Relaxed surfaces of Sc5Ge3 (P63/mcm)

Miller indices refer to the conventional cell with roughly a = 7.9 Å, c = 5.9 Å. A slab's termination, or an adsorbate's site, needn't be the most stable one. Unless it was free, the lattice is the bulk crystal's, which may come from another functional.

A (0001) slab with O added as an adsorbate (12 Ge, 1 O and 20 Sc atoms), relaxed in r2SCAN with the first 17 atoms held:
33
Lattice="7.936 0 0 -3.968 6.8728 0 0 0 26.7035" pbc="T T F"
Sc 3.968 2.291 6.334
Ge 4.844 0.065 7.608
Ge 1.602 2.645 7.608
Ge 5.458 4.163 7.608
Sc -0.98 1.752 7.904
Sc 2.941 5.148 7.904
Sc -1.961 6.846 7.904
Sc 0 4.582 8.999
Sc 3.968 2.291 9.223
Ge -1.539 2.701 10.62
Ge 2.398 4.19 10.62
Ge -0.859 6.855 10.62
Sc 5.992 0.007 10.666
Sc 0.978 1.68 10.666
Sc 4.934 5.186 10.666
Sc 0 4.582 12.049
Sc 3.968 2.291 12.155
Sc 6.972 1.666 13.524
Sc 3 5.204 13.523
Sc -2.043 6.869 13.527
Ge 4.816 0.015 13.587
Ge 1.57 2.687 13.577
Ge 5.508 4.165 13.584
Sc -0.001 4.575 14.987
Sc 3.967 2.28 15.276
Sc 0.914 1.562 16.446
Sc 4.876 5.284 16.442
Sc 2.151 6.864 16.445
Ge -1.552 2.81 16.58
Ge 2.301 4.104 16.581
Ge -0.745 6.797 16.592
O 3.97 6.861 17.232
Sc 0.004 4.566 17.889

A (0001) slab with Ge3Sc3 beyond the crystal's formula (12 Ge and 18 Sc atoms), relaxed in r2SCAN:
30
Lattice="7.936 0 0 -3.968 6.8728 0 0 0 23.7527" pbc="T T F"
Sc 2.052 0 7.607
Ge 4.908 0 7.557
Sc -1.026 1.777 7.607
Ge 1.514 2.622 7.557
Ge -2.454 4.251 7.557
Sc 2.942 5.096 7.607
Sc 3.968 2.291 8.766
Sc 0 4.582 8.766
Ge 3.134 0 10.408
Sc 6.004 0 10.396
Sc 0.966 1.673 10.396
Ge -1.567 2.714 10.408
Ge 2.401 4.159 10.408
Sc -3.002 5.199 10.396
Sc 3.968 2.291 11.876
Sc 0 4.582 11.876
Ge 4.802 0 13.345
Ge 1.567 2.714 13.345
Ge -2.401 4.159 13.345
Sc 1.932 0 13.357
Sc -0.966 1.673 13.357
Sc 3.002 5.199 13.357
Sc 3.968 2.291 14.987
Sc 0 4.582 14.987
Sc 5.884 0 16.145
Sc 1.026 1.777 16.145
Sc -2.942 5.096 16.145
Ge 3.028 0 16.196
Ge -1.514 2.622 16.196
Ge 2.454 4.251 16.196

A (0001) slab with Ge3Sc3 beyond the crystal's formula (24 Ge and 38 Sc atoms), relaxed in r2SCAN:
62
Lattice="7.936 0 0 0 13.7456 0 0 0 26.7035" pbc="T T F"
Sc 3.978 11.444 7.573
Ge 5.473 9.592 8.845
Ge 1.616 11.098 8.855
Ge 4.862 13.659 8.853
Ge 1.498 2.615 9.024
Ge 5.473 4.253 9.012
Ge 0.921 6.892 9.035
Sc 6.903 1.782 9.073
Sc 2.928 5.1 9.09
Sc 6.012 6.875 9.09
Sc 2.009 0.017 9.168
Sc 2.959 8.585 9.187
Sc 6.972 11.996 9.161
Sc 3.957 2.278 10.237
Sc 7.925 4.584 10.257
Sc 0.015 9.182 10.267
Sc 3.974 11.447 10.485
Ge 6.355 2.702 11.843
Ge 3.114 0.004 11.898
Sc 6.003 0 11.906
Sc 0.949 1.685 11.877
Ge 2.394 4.167 11.856
Sc 4.929 5.206 11.858
Sc 2.027 6.865 11.901
Ge 7.093 6.887 11.854
Sc 4.948 8.544 11.933
Ge 2.41 9.565 11.912
Ge 6.404 11.037 11.894
Sc 0.981 12.063 11.944
Sc 3.958 2.3 13.293
Sc 7.927 4.594 13.345
Sc 0.009 9.152 13.359
Sc 3.978 11.445 13.41
Sc 1.933 0 14.797
Sc 6.955 1.682 14.76
Ge 1.532 2.708 14.81
Ge 5.526 4.18 14.792
Sc 2.988 5.202 14.77
Ge 0.843 6.859 14.849
Sc 5.909 6.881 14.803
Sc 3.007 8.539 14.846
Ge 5.542 9.578 14.847
Sc 6.987 12.061 14.827
Ge 4.822 13.742 14.806
Ge 1.581 11.043 14.861
Sc 3.962 2.298 16.219
Sc 7.921 4.563 16.437
Sc 0.011 9.161 16.446
Sc 3.979 11.468 16.467
Sc 0.964 1.75 17.543
Sc 4.977 5.161 17.517
Sc 5.927 13.728 17.535
Sc 1.924 6.871 17.614
Sc 5.008 8.646 17.613
Sc 1.033 11.964 17.631
Ge 7.015 6.854 17.669
Ge 2.463 9.493 17.692
Ge 6.438 11.131 17.679
Ge 6.32 2.648 17.849
Ge 3.074 0.087 17.85
Ge 2.463 4.154 17.858
Sc 3.958 2.301 19.13

A (0001) slab (12 Ge and 20 Sc atoms), relaxed in r2SCAN:
32
Lattice="7.936 0 0 -3.968 6.8728 0 0 0 26.7035" pbc="T T F"
Sc 0 4.582 7.585
Ge 1.489 2.71 8.858
Ge -2.366 4.228 8.858
Ge 0.877 6.808 8.858
Sc 2.005 0.027 9.156
Sc 6.91 1.723 9.156
Sc 2.989 5.123 9.156
Sc 3.968 2.291 10.248
Sc 0 4.582 10.472
Ge 3.109 0.018 11.869
Sc 0.966 1.687 11.916
Ge 6.366 2.684 11.869
Ge 2.429 4.171 11.869
Sc -2.99 5.193 11.916
Sc 2.024 6.866 11.916
Sc 3.968 2.291 13.298
Sc 0 4.582 13.405
Sc 1.944 0.007 14.788
Sc 6.958 1.68 14.788
Ge 1.539 2.701 14.834
Ge -2.398 4.189 14.834
Sc 3.002 5.185 14.788
Ge 0.859 6.855 14.834
Sc 3.968 2.291 16.232
Sc 0 4.582 16.455
Sc 0.979 1.75 17.548
Sc -2.942 5.15 17.548
Sc 1.963 6.846 17.548
Ge 3.091 0.065 17.845
Ge 6.334 2.645 17.845
Ge 2.479 4.163 17.845
Sc 3.968 2.291 19.118

A (0001) slab with Sc2 beyond the crystal's formula (24 Ge and 42 Sc atoms), relaxed in r2SCAN:
66
Lattice="7.936 0 0 0 13.7456 0 0 0 26.7035" pbc="T T F"
Sc 3.877 2.267 7.536
Sc 0.153 9.17 7.516
Sc 3.902 11.419 7.481
Ge 5.579 9.579 8.653
Ge 4.822 13.723 8.716
Ge 5.428 4.162 8.812
Ge 1.567 2.639 8.876
Ge 0.877 6.946 8.885
Ge 1.57 11.059 8.866
Sc 6.921 1.736 9.137
Sc 2.92 5.134 9.129
Sc 5.973 6.875 9.132
Sc 3.001 8.633 9.158
Sc 6.948 12.021 9.189
Sc 2.013 13.723 9.178
Sc 7.905 4.583 10.216
Sc 3.992 2.227 10.417
Sc 7.896 9.22 10.419
Sc 4.023 11.454 10.392
Ge 6.392 2.702 11.84
Ge 2.394 4.187 11.832
Ge 7.077 6.876 11.835
Sc 0.977 1.693 11.879
Sc 4.933 5.188 11.861
Sc 2.018 6.875 11.872
Ge 2.424 9.564 11.881
Ge 6.387 11.057 11.917
Ge 3.107 13.729 11.895
Sc 6.001 0.006 11.964
Sc 4.941 8.539 11.999
Sc 0.974 12.054 11.95
Sc 3.969 2.311 13.344
Sc 7.919 4.605 13.293
Sc 0.017 9.141 13.41
Sc 3.967 11.434 13.359
Sc 2.995 5.207 14.704
Sc 1.935 13.74 14.74
Ge 4.829 0.017 14.808
Sc 6.962 1.692 14.753
Ge 1.549 2.689 14.786
Ge 5.512 4.182 14.822
Sc 5.918 6.871 14.831
Sc 3.003 8.557 14.843
Sc 6.959 12.052 14.825
Ge 0.859 6.87 14.869
Ge 5.542 9.558 14.872
Ge 1.544 11.043 14.864
Sc 3.913 2.292 16.312
Sc 0.04 4.526 16.284
Sc 3.944 11.518 16.287
Sc 0.031 9.163 16.488
Sc 5.923 0.023 17.526
Sc 0.988 1.724 17.515
Sc 4.935 5.113 17.546
Sc 1.963 6.87 17.571
Sc 5.016 8.611 17.575
Sc 1.015 12.009 17.566
Ge 6.366 2.687 17.838
Ge 7.059 6.799 17.818
Ge 6.369 11.107 17.827
Ge 2.508 9.583 17.891
Ge 3.114 0.023 17.988
Ge 2.357 4.166 18.051
Sc 4.034 2.326 19.222
Sc 7.783 4.575 19.188
Sc 4.059 11.478 19.168

A (0001) slab with Sc2 beyond the crystal's formula (12 Ge and 22 Sc atoms), relaxed in r2SCAN:
34
Lattice="7.936 0 0 -3.968 6.8728 0 0 0 26.7035" pbc="T T F"
Sc 3.968 2.291 7.473
Sc 0 4.582 7.473
Ge 4.825 0 8.731
Ge 1.556 2.694 8.731
Ge -2.412 4.179 8.731
Sc 2.014 0 9.157
Sc -1.007 1.745 9.157
Sc 2.961 5.128 9.157
Sc 3.968 2.291 10.372
Sc 0 4.582 10.372
Ge 3.103 0 11.864
Sc 5.99 0 11.933
Sc 0.973 1.686 11.933
Ge -1.552 2.687 11.864
Ge 2.416 4.185 11.864
Sc -2.995 5.187 11.933
Sc 3.968 2.291 13.352
Sc 0 4.582 13.352
Sc 1.946 0 14.771
Ge 4.833 0 14.839
Sc -0.973 1.686 14.771
Ge 1.552 2.687 14.839
Ge -2.416 4.185 14.839
Sc 2.995 5.187 14.771
Sc 3.968 2.291 16.331
Sc 0 4.582 16.331
Sc 5.922 0 17.546
Sc 1.007 1.745 17.546
Sc -2.961 5.128 17.546
Ge 3.111 0 17.972
Ge -1.556 2.694 17.972
Ge 2.412 4.179 17.972
Sc 3.968 2.291 19.23
Sc 0 4.582 19.23

A (0001) slab with GeSc beyond the crystal's formula (22 Ge and 36 Sc atoms), relaxed in r2SCAN:
58
Lattice="7.936 0 0 0 13.7456 0 0 0 23.7527" pbc="T T F"
Ge 0.957 6.83 7.549
Ge 4.849 0.039 7.567
Ge 5.51 4.204 7.553
Sc 6.054 6.867 7.617
Sc 2.945 8.663 7.614
Ge 5.49 9.493 7.558
Ge 1.508 11.145 7.563
Sc 6.903 12.007 7.609
Sc 6.869 1.746 7.675
Sc 3.068 5.256 7.747
Sc 2.016 13.726 7.681
Sc 3.947 2.313 8.844
Sc 0.034 4.574 8.828
Sc 0 9.162 8.78
Sc 3.968 11.44 8.792
Ge 3.123 0.012 10.394
Sc 5.992 0.001 10.417
Ge 6.376 2.712 10.401
Ge 2.407 4.155 10.367
Sc 4.954 5.195 10.443
Sc 2.033 6.878 10.436
Ge 7.107 6.867 10.401
Sc 4.936 8.537 10.386
Ge 2.403 9.583 10.396
Ge 6.366 11.04 10.402
Sc 0.961 12.067 10.409
Sc 0.956 1.665 10.47
Sc 3.974 2.283 11.885
Sc 0.003 4.576 11.884
Sc 7.933 9.17 11.868
Sc 3.962 11.463 11.867
Sc 1.944 -0.001 13.336
Sc 6.975 1.679 13.344
Sc 5.903 6.867 13.316
Sc 2.982 8.55 13.309
Sc 6.98 12.08 13.283
Ge 1.57 2.706 13.351
Ge 5.533 4.162 13.356
Sc 3 5.209 13.366
Ge 0.829 6.879 13.352
Ge 5.529 9.591 13.386
Ge 1.56 11.033 13.351
Ge 4.813 13.733 13.358
Sc 7.902 9.172 14.925
Sc 3.989 11.432 14.909
Sc 3.968 2.305 14.961
Sc 0 4.584 14.973
Sc 4.868 8.49 16.006
Sc 5.92 0.019 16.071
Sc 1.033 1.738 16.144
Sc 4.991 5.083 16.138
Sc 1.882 6.879 16.136
Sc 1.067 12 16.078
Ge 6.428 2.6 16.19
Ge 2.446 4.252 16.195
Ge 6.979 6.916 16.203
Ge 2.426 9.541 16.2
Ge 3.087 13.706 16.186

A (21-31) slab (30 Ge and 50 Sc atoms), relaxed in r2SCAN:
80
Lattice="9.8899 0 0 3.8596 13.6897 0 0 0 26.1078" pbc="T T F"
Ge 8.716 12.298 7.644
Sc 6.61 3.013 7.715
Sc 10.055 2.549 7.849
Sc 5.346 8.128 7.895
Ge 11.082 5.066 8.213
Ge 8.139 8.137 8.162
Sc 2.637 0.083 8.335
Ge 5.53 5.426 8.339
Sc 10.272 10.222 8.289
Sc 11.201 13.682 8.265
Ge 2.634 8.676 8.466
Sc 3.393 3.532 8.564
Sc 8.324 5.343 8.583
Sc 3.827 11.275 8.864
Sc 7.044 10.486 9.016
Ge 5.057 1.348 9.127
Sc 10.278 7.283 9.701
Ge 8.285 2.693 9.879
Sc 3.554 6.48 10.016
Sc 8.855 12.442 10.388
Ge 4.842 9.269 10.508
Ge 11.702 12.169 10.469
Sc 9.987 0.672 10.566
Sc 10.93 4.072 10.703
Sc 5.95 4.177 10.737
Sc 6.946 7.54 10.741
Ge 6.003 12.551 10.718
Ge 9.127 9.679 10.828
Sc 11.905 9.396 11.124
Sc 3.404 1.716 11.263
Sc 6.696 0.954 11.408
Ge 8.628 5.548 11.497
Ge 11.767 6.731 12.174
Sc 3.927 11.341 12.242
Sc 7.174 10.535 12.511
Sc 8.474 2.915 12.708
Ge 1.409 2.561 12.947
Sc 3.578 4.751 12.932
Sc 4.614 8.153 13.015
Ge 8.459 13.433 12.979
Ge 5.628 2.95 13.128
Sc 9.473 8.23 13.093
Ge 8.819 0.132 13.16
Sc 10.509 11.632 13.176
Sc 5.614 13.468 13.399
Sc 6.914 5.848 13.597
Sc 10.161 5.041 13.866
Ge 12.21 9.652 13.934
Ge 5.459 10.835 14.611
Sc 3.532 1.739 14.7
Sc 6.824 0.977 14.845
Sc 2.182 6.987 14.984
Ge 4.96 6.704 15.28
Ge 8.084 3.831 15.39
Sc 7.141 8.843 15.367
Sc 8.138 12.205 15.371
Sc 13.047 12.311 15.405
Sc 10.13 2.021 15.542
Ge 2.385 4.214 15.638
Ge 9.245 7.114 15.599
Sc 5.233 3.941 15.72
Sc 10.534 9.903 16.092
Ge 1.943 0 16.229
Sc 3.81 9.1 16.407
Ge 5.171 1.346 16.981
Sc 7.044 5.897 17.092
Sc 10.26 5.108 17.244
Sc 5.763 11.04 17.524
Sc 10.694 12.851 17.544
Ge 11.453 7.707 17.642
Sc 7.591 2.61 17.773
Sc 2.886 2.701 17.843
Sc 3.815 6.161 17.818
Ge 8.557 10.957 17.769
Ge 5.949 8.246 17.946
Ge 12.896 11.316 17.894
Sc 8.742 8.255 18.213
Sc 0.173 0.144 18.259
Sc 7.478 13.37 18.393
Ge 5.371 4.085 18.464

A (22-41) slab (36 Ge and 60 Sc atoms), relaxed in r2SCAN:
96
Lattice="13.7456 0 0 6.8728 12.4526 0 0 0 26.1835" pbc="T T F"
Ge 11.079 6.577 7.69
Ge 16.367 6.6 7.67
Sc 9.21 10.955 7.732
Sc 13.734 6.28 7.929
Sc 11.927 9.203 7.901
Sc 15.763 9.312 8.002
Ge 13.719 3.254 8.091
Sc 11.676 1.347 8.389
Sc 2.104 1.507 8.435
Ge 6.944 12.064 8.606
Sc 8.629 6.225 8.891
Sc 5.048 6.342 8.9
Sc 15.996 4.362 9.246
Sc 6.852 9.262 9.182
Ge 11.123 12.184 9.17
Sc 11.468 4.305 9.257
Ge 9.575 8.866 9.285
Ge 16.364 12.162 9.28
Ge 17.944 8.983 9.427
Sc 8.672 2.62 9.748
Sc 5.066 2.708 9.775
Ge 13.757 8.85 9.826
Sc 13.754 11.88 9.779
Sc 11.546 7.094 10.384
Sc 15.933 7.1 10.39
Ge 13.738 5.381 10.638
Sc 18.866 11.597 10.686
Sc 13.739 2.327 10.847
Sc 8.531 11.665 10.808
Ge 11.049 2.123 11.099
Ge 2.692 2.171 11.129
Sc 11.424 9.957 11.117
Sc 16.031 9.937 11.203
Ge 4.176 5.23 11.26
Ge 9.559 5.229 11.258
Sc 6.868 5.102 11.555
Ge 6.862 2.017 11.708
Sc 5.199 8.208 11.735
Sc 8.569 8.188 11.704
Sc 4.6 0.289 12.088
Sc 9.124 0.282 12.124
Ge 13.722 11.046 12.442
Sc 12.072 4.756 12.657
Sc 15.41 4.785 12.678
Sc 13.742 7.911 12.748
Sc 4.569 3.063 13.106
Sc 9.176 3.067 13.077
Ge 16.433 7.748 13.062
Ge 11.035 7.79 13.054
Ge 9.584 10.794 13.13
Ge 17.931 10.835 13.121
Sc 6.876 10.673 13.436
Sc 12.081 1.346 13.505
Sc 1.674 1.375 13.527
Ge 6.897 7.537 13.742
Sc 4.621 5.849 14.059
Sc 9.146 5.842 14.096
Sc 15.42 10.375 14.448
Ge 6.883 4.114 14.476
Sc 12.049 10.396 14.48
Sc 6.877 1.029 14.628
Ge 4.187 0.901 14.926
Ge 9.569 0.901 14.923
Sc 18.333 8.646 14.981
Ge 2.697 4.008 15.085
Ge 11.053 3.959 15.054
Sc 9.195 8.627 15.066
Sc 13.752 3.804 15.336
Sc 12.087 6.918 15.376
Ge 13.753 0.75 15.546
Sc 15.498 6.986 15.498
Sc 9.072 11.489 15.799
Sc 18.431 11.483 15.794
Sc 8.679 3.423 16.409
Sc 5.073 3.511 16.435
Sc 6.865 6.704 16.405
Ge 6.861 9.733 16.357
Ge 16.42 9.601 16.757
Sc 2.277 1.826 16.926
Sc 11.495 1.769 16.938
Ge 4.254 6.421 16.903
Ge 11.043 9.718 16.898
Ge 9.495 6.399 17.013
Sc 13.767 9.322 17.002
Sc 15.571 12.242 17.283
Sc 11.989 12.358 17.293
Ge 13.675 6.52 17.577
Sc 11.642 4.623 17.749
Sc 15.816 4.784 17.795
Ge 13.773 2.877 18.093
Sc 18.601 9.271 18.182
Sc 8.691 9.38 18.283
Sc 6.884 12.303 18.254
Sc 11.409 7.628 18.452
Ge 9.539 12.007 18.494
Ge 17.997 11.983 18.514

A (21-32) slab (36 Ge and 60 Sc atoms), relaxed in r2SCAN:
96
Lattice="9.8899 0 0 2.8463 16.6928 0 0 0 27.0162" pbc="T T F"
Ge 1.183 4.976 7.574
Sc 2.267 0.035 7.941
Sc 3.119 3.154 8.214
Ge 4.861 8.643 8.217
Sc 4.75 11.399 8.221
Sc 9.741 2.73 8.286
Sc 3.081 6.653 8.258
Ge 7.282 12.215 8.474
Ge 5.174 14.176 8.834
Sc 6.422 6.431 8.906
Sc 7.994 14.801 8.858
Ge 4.656 0.933 8.976
Sc 9.682 7.102 9.06
Sc 6.393 3.01 9.467
Ge 10.638 14.599 9.493
Sc 2.203 9.745 9.614
Sc 7.034 9.78 9.667
Ge 8.462 4.746 9.822
Ge 4.37 4.949 10.05
Sc 9.404 12.164 10.136
Sc 2.946 13.057 10.135
Ge 1.541 1.731 10.18
Sc 12.462 16.406 10.189
Sc 1.523 4.575 10.331
Ge 1.788 7.374 10.879
Sc 4.635 7.741 10.936
Sc 5.958 16.062 10.874
Sc 6.457 0.255 11.034
Ge 4.428 10.648 11.002
Sc 6.173 12.736 11.111
Ge 7.446 7.596 11.277
Sc 3.896 2.679 11.574
Sc 8.799 2.67 11.558
Ge 8.175 14.456 11.76
Sc 9.462 9.313 11.944
Ge 11.242 11.398 12.025
Sc 6.255 5.061 12.065
Sc 9.563 5.925 12.195
Ge 3.866 14.762 12.208
Sc 10.992 14.197 12.277
Ge 8.478 0.309 12.901
Sc 1.429 0.809 12.908
Sc 2.87 9.137 12.85
Ge 1.224 3.66 12.973
Sc 6.154 10.023 13.013
Sc 2.945 5.777 13.142
Ge 4.217 0.589 13.278
Sc 3.647 12.376 13.505
Sc 8.414 12.378 13.511
Ge 4.998 7.472 13.738
Sc 6.269 2.284 13.874
Ge 7.99 4.401 14.043
Sc 5.906 14.731 14.003
Sc 7.785 7.252 14.108
Ge 10.627 7.752 14.115
Sc 9.191 15.617 14.166
Sc 10.959 10.557 14.739
Sc 9.541 2.136 14.822
Ge 8.195 9.992 14.808
Sc 2.959 3 14.951
Ge 10.708 13.356 14.991
Sc 12.488 15.441 15.072
Ge 3.885 10.298 15.256
Sc 5.318 5.382 15.443
Sc 10.305 5.392 15.458
Ge 1.768 0.465 15.739
Sc 5.888 12.018 15.905
Sc 2.757 7.807 15.982
Ge 7.633 14.107 16.014
Sc 4.579 0.32 16.08
Ge 7.426 0.687 16.137
Sc 6.103 8.692 16.142
Sc 7.691 3.487 16.685
Ge 7.674 6.33 16.836
Sc 9.489 8.348 16.827
Sc 9.115 11.697 16.881
Sc 2.656 12.59 16.881
Ge 4.844 3.112 16.966
Ge 0.753 3.316 17.194
Sc 5.027 14.974 17.349
Sc 9.857 15.009 17.402
Sc 2.821 5.052 17.549
Ge 11.313 10.155 17.523
Sc 9.422 0.959 17.956
Ge 4.558 7.129 18.04
Sc 2.792 1.63 18.11
Sc 4.067 9.953 18.158
Ge 6.887 10.579 18.182
Ge 4.779 12.539 18.543
Sc 9.364 5.331 18.73
Sc 6.133 1.408 18.758
Sc 6.095 4.907 18.802
Sc 7.31 13.355 18.795
Ge 7.199 16.111 18.799
Sc 6.947 8.027 19.076
Ge 8.032 3.086 19.443

A (31-40) slab (36 Ge and 60 Sc atoms), relaxed in r2SCAN with the first 38 atoms held:
96
Lattice="5.9018 0 0 0 28.6137 0 0 0 26.6932" pbc="T T F"
Sc 4.426 9.562 11.262
Sc 1.475 16.734 11.33
Sc 0 19.809 11.438
Sc 2.951 19.809 11.438
Ge 1.475 10.731 11.552
Ge 1.475 22.246 11.618
Ge 4.426 0.865 11.893
Ge 4.426 12.38 11.96
Sc 0 3.302 12.073
Sc 2.951 3.302 12.073
Sc 4.426 6.377 12.182
Sc 1.475 13.549 12.249
Ge 4.426 25.274 12.368
Sc 1.475 8.235 12.642
Sc 4.426 22.58 12.776
Ge 1.475 5.541 13.05
Sc 4.426 17.265 13.169
Sc 1.475 24.438 13.236
Sc 0 27.513 13.344
Sc 2.951 27.513 13.344
Ge 1.475 1.336 13.525
Ge 1.475 18.435 13.458
Ge 4.426 8.569 13.799
Ge 4.426 20.084 13.866
Sc 0 11.005 13.98
Sc 2.951 11.005 13.98
Sc 4.426 14.08 14.088
Sc 1.475 21.253 14.155
Ge 4.426 4.364 14.274
Sc 1.475 15.938 14.548
Sc 4.426 1.67 14.682
Ge 1.475 13.245 14.956
Sc 1.475 3.528 15.142
Sc 4.426 24.969 15.075
Sc 0 6.603 15.25
Sc 2.951 6.603 15.25
Ge 1.475 9.04 15.431
Ge 1.475 26.139 15.364
Sc 4.426 23.296 7.478
Ge 1.475 23.723 7.71
Ge 4.426 14.145 8.226
Ge 4.426 25.799 8.24
Sc 1.475 26.33 8.265
Sc 2.999 16.421 8.403
Sc 5.853 16.421 8.403
Sc 4.426 19.362 8.469
Ge 4.426 9.907 8.602
Sc 1.475 21.421 8.946
Ge 1.475 18.734 9.041
Sc 4.426 7.26 9.052
Sc 4.426 2.178 9.426
Sc 1.475 9.063 9.375
Sc 2.988 12.149 9.508
Sc 5.865 12.149 9.508
Ge 1.475 2.94 9.695
Ge 1.475 14.51 9.7
Ge 4.426 21.719 9.772
Ge 4.426 4.75 10.1
Sc 2.955 24.199 10.18
Sc 5.897 24.199 10.18
Sc 1.475 5.716 10.253
Sc 4.426 27.254 10.383
Ge 4.426 17.556 10.526
Sc 1.475 0.581 10.826
Sc 4.426 14.871 10.927
Ge 1.475 26.51 11.028
Ge 4.426 16.274 15.669
Ge 4.426 27.799 15.792
Sc 2.952 18.695 15.923
Sc 5.901 18.695 15.923
Sc 4.426 21.758 16.004
Sc 1.475 0.318 16.053
Ge 4.426 12.027 16.321
Sc 1.475 23.637 16.397
Sc 4.426 9.346 16.49
Ge 1.475 20.95 16.799
Sc 1.475 11.332 16.958
Sc 4.426 4.204 17.076
Sc 2.955 14.319 17.111
Sc 5.898 14.319 17.111
Ge 1.475 5.143 17.224
Ge 4.426 6.989 17.639
Ge 1.475 16.729 17.59
Ge 4.426 23.985 17.622
Sc 0.038 26.352 17.824
Sc 2.913 26.352 17.824
Sc 1.475 7.702 17.891
Sc 4.426 0.844 17.957
Sc 1.475 2.633 18.268
Sc 4.426 16.999 18.318
Ge 4.426 19.703 18.348
Ge 1.475 28.6 18.719
Sc 1.475 19.121 18.835
Sc 0.051 22.066 18.923
Sc 2.9 22.066 18.923
Ge 1.475 24.348 19.104

A (30-31) slab (30 Ge and 50 Sc atoms), relaxed in r2SCAN:
80
Lattice="7.936 0 0 3.968 18.9924 0 0 0 25.8817" pbc="T T F"
Sc 6.919 6.051 7.645
Ge 6.23 3.34 7.737
Sc 3.693 4.339 7.698
Ge 4.849 12.486 8.21
Sc 10.175 12.962 8.22
Ge 1.564 6.016 8.432
Sc 4.039 7.266 8.733
Sc 9.032 8.882 8.684
Sc 7.768 0.994 8.777
Ge 2.325 2.275 8.797
Sc 7.12 18.684 8.995
Sc 5.777 15.069 9.148
Ge 6.428 8.62 9.344
Ge 11.026 15.25 9.386
Sc 4.039 10.205 9.556
Sc 8.117 3.809 9.672
Sc 6.922 11.839 9.668
Ge 5.537 5.119 9.808
Sc 4.924 2.196 9.897
Ge 4.841 17.853 10.246
Sc 9.939 17.833 10.303
Ge 9.495 11.442 10.44
Sc 7.87 6.555 10.77
Sc 3.964 12.917 10.85
Sc 8.894 14.634 10.752
Sc 3.017 5.038 10.912
Ge 2.436 8.099 10.936
Sc 2.029 1.642 11.427
Ge 7.108 1.663 11.435
Sc 7.943 9.352 11.737
Ge 6.377 14.173 11.652
Sc 6.967 17.297 11.838
Sc 4.941 7.8 11.908
Ge 5.52 10.829 11.946
Sc 3.971 15.675 11.948
Sc 5.9 4.359 12.429
Ge 8.782 4.379 12.429
Ge 9.501 16.941 12.81
Sc 2.988 10.486 12.895
Sc 7.927 12.09 12.864
Sc 4.948 1.045 12.987
Sc 3.977 18.434 13.018
Ge 10.339 13.583 13.072
Sc 2.036 7.172 13.453
Ge 7.091 7.152 13.453
Ge 2.416 0.702 13.936
Sc 7.933 14.849 13.933
Sc 2.995 3.732 13.974
Sc 4.937 13.227 14.043
Sc 7.929 2.179 14.145
Ge 5.527 16.35 14.23
Ge 8.764 9.868 14.447
Sc 5.907 9.889 14.455
Ge 5.5 3.432 14.946
Sc 4.919 6.493 14.97
Sc 7.94 17.606 15.032
Sc 8.002 4.977 15.111
Sc 10.946 15.89 15.13
Ge 6.377 0.089 15.442
Ge 7.063 12.67 15.636
Sc 9.901 12.691 15.579
Sc 3.012 9.335 15.985
Ge 2.399 6.412 16.074
Sc 7.755 7.722 16.209
Sc 4.982 18.685 16.214
Sc 3.897 1.326 16.326
Ge 1.508 2.911 16.538
Ge 8.814 15.274 16.495
Sc 6.127 15.455 16.734
Sc 4.784 11.839 16.887
Sc 3.897 4.265 17.149
Ge 5.611 9.256 17.084
Sc 8.104 10.538 17.105
Sc 6.84 2.649 17.198
Ge 6.372 5.516 17.449
Sc 9.665 17.562 17.661
Ge 7.055 18.038 17.672
Ge 9.642 8.191 18.145
Sc 8.953 5.481 18.237
Sc 4.243 7.193 18.183
